Relaxed crystal structures

Cd2Ge7O16 (P-4b2), relaxed in HSE06:
{"group": "P-4b2", "cell": {"a": 11.316, "c": 4.648}, "sites": [["Cd", "4g", 0.1634, 0.6634, 0], ["Ge", "2d", 0, 0.5, 0.5], ["Ge", "4g", 0.3648, 0.8648, 0], ["Ge", "8i", 0.0696, 0.1855, 0.4899], ["O", "8i", 0.0008, 0.3824, 0.2506], ["O", "8i", 0.0315, 0.2808, 0.7714], ["O", "8i", 0.0646, 0.8609, 0.3377], ["O", "8i", 0.173, 0.2322, 0.2283]]}
